Relaxed point defects in HgCd4Te5 (I-4)

Each is one defect in a periodic cell, named by the atoms that it adds and removes. Nearby atoms may have rearranged, and its site needn't be the most stable one. Unless it was free, the lattice is the bulk crystal's, which may come from another functional.

One Hg vacancy (Cd24Hg5Te30), relaxed in r2SCAN+rVV10:
59
Lattice="0 -10.3064 0 10.3064 -10.3064 0 0 -20.6127 19.5583" pbc="T T T"
Cd 4.038 -12.31 0.098
Cd 6.269 -8.302 0.098
Te 8.471 -19.695 1.43
Te 1.835 -11.224 1.43
Te 6.196 -13.378 1.597
Te 4.11 -7.235 1.597
Te 0 -5.153 1.608
Cd 9.221 -17.61 3.12
Cd 1.085 -13.309 3.12
Cd 7.26 -11.231 3.142
Cd 3.047 -9.382 3.142
Hg 5.153 -15.46 3.195
Te 9.274 -22.687 4.819
Te 7.228 -16.511 4.837
Te 3.078 -14.408 4.837
Te 5.153 -10.306 4.82
Te 1.032 -8.232 4.819
Hg 0 -10.306 6.428
Cd 8.256 -24.743 6.466
Cd 6.171 -18.558 6.474
Cd 2.05 -16.483 6.466
Cd 4.135 -12.361 6.474
Te 6.196 -23.706 8.125
Te 8.242 -19.59 8.123
Te 4.111 -17.52 8.125
Te 0 -15.46 8.14
Te 2.064 -11.329 8.123
Cd 9.27 -27.84 9.774
Cd 7.227 -21.649 9.784
Cd 3.079 -19.577 9.784
Hg 5.153 -15.46 9.779
Cd 1.036 -13.386 9.774
Te 7.213 -26.808 11.433
Te 3.093 -24.724 11.433
Te 9.284 -22.677 11.435
Te 5.153 -20.613 11.419
Te 1.023 -18.548 11.435
Cd 6.176 -28.869 13.092
Cd 8.251 -24.748 13.085
Cd 4.13 -22.663 13.092
Hg 0 -20.613 13.131
Cd 2.055 -16.477 13.085
Te 8.232 -29.887 14.739
Te 4.102 -27.841 14.721
Te 0 -25.766 14.739
Te 6.205 -23.691 14.721
Te 2.075 -21.645 14.739
Cd 7.304 -32.004 16.438
Cd 3.002 -29.834 16.438
Cd 9.382 -27.873 16.417
Hg 5.153 -25.766 16.364
Cd 0.924 -23.659 16.417
Te 5.153 -30.919 17.95
Te 7.235 -26.809 17.961
Te 3.072 -24.723 17.961
Te 9.389 -32.755 18.129
Te 0.917 -29.084 18.129
Cd 8.302 -34.957 19.46
Cd 2.004 -26.881 19.46
